Relaxed crystal structures

RaFeO3 (P4/mbm), relaxed in r2SCAN:
{"group": "P4/mbm", "cell": {"a": 5.878, "c": 3.864}, "sites": [["Ra", "2a", 0, 0, 0], ["Fe", "2c", 0, 0.5, 0.5], ["O", "2d", 0, 0.5, 0], ["O", "4h", 0.2177, 0.7177, 0.5]]}

BaFeO3 (P4/mbm), relaxed in r2SCAN:
{"group": "P4/mbm", "cell": {"a": 5.616, "c": 3.915}, "sites": [["Ba", "2a", 0, 0, 0], ["Fe", "2c", 0, 0.5, 0.5], ["O", "2d", 0, 0.5, 0], ["O", "4h", 0.2346, 0.7346, 0.5]]}

BaFeO3 (Pm-3m), relaxed in PBEsol:
{"group": "Pm-3m", "cell": {"a": 3.885}, "sites": [["Ba", "1a", 0, 0, 0], ["Fe", "1b", 0.5, 0.5, 0.5], ["O", "3c", 0, 0.5, 0.5]]}
